Relaxed surfaces of KGaO2 (I-42d)

Miller indices refer to the conventional cell with roughly a = 5.5 Å, c = 7.9 Å. A slab's termination, or an adsorbate's site, needn't be the most stable one. Unless it was free, the lattice is the bulk crystal's, which may come from another functional.

A (102) slab (14 Ga, 14 K and 28 O atoms), relaxed in r2SCAN:
56
Lattice="5.6449 0 0 0 13.5826 0 0 0 25.7346" pbc="T T F"
K 2.703 2.152 7.671
O 1.493 4.377 7.796
O 0.733 0.642 8.195
K 2.777 12.589 8.168
O 2.125 7.296 8.499
O 1.51 10.316 8.528
Ga 2.507 5.531 8.551
Ga 2.66 8.98 8.611
O 4.323 9.053 9.2
K 0.034 3.125 9.49
Ga 5.601 0.002 9.669
Ga 0.022 10.249 9.676
O 3.712 5.074 9.819
O 4.875 11.857 9.837
K 5.592 6.855 9.879
O 4.033 1.018 9.981
O 1.211 0.024 11.066
O 0.816 9.409 11.137
Ga 2.732 1.043 11.279
O 2.133 2.794 11.445
Ga 2.954 4.415 11.396
K 2.766 11.43 11.418
K 2.956 7.89 11.493
O 1.604 5.625 11.797
O 4.344 4.4 12.614
K 5.574 2.012 12.757
Ga 0.151 8.899 12.803
O 3.475 0.401 12.867
Ga 0.151 5.486 12.932
O 5.075 7.193 12.867
K 5.574 12.374 12.977
O 4.344 9.986 13.121
O 1.604 8.76 13.938
K 2.956 6.496 14.241
K 2.766 2.955 14.316
Ga 2.954 9.971 14.339
O 2.133 11.592 14.29
Ga 2.732 13.343 14.455
O 0.816 4.976 14.597
O 1.211 0.778 14.668
O 4.033 13.368 15.753
O 4.875 2.529 15.897
K 5.592 7.53 15.855
O 3.712 9.312 15.915
Ga 5.601 0.801 16.066
Ga 0.022 4.137 16.059
K 0.034 11.26 16.245
O 4.323 5.332 16.535
Ga 2.66 5.405 17.123
O 1.51 4.07 17.207
O 2.125 7.09 17.236
Ga 2.507 8.855 17.183
O 0.733 0.161 17.539
K 2.777 1.796 17.566
O 1.493 10.008 17.939
K 2.703 12.233 18.064
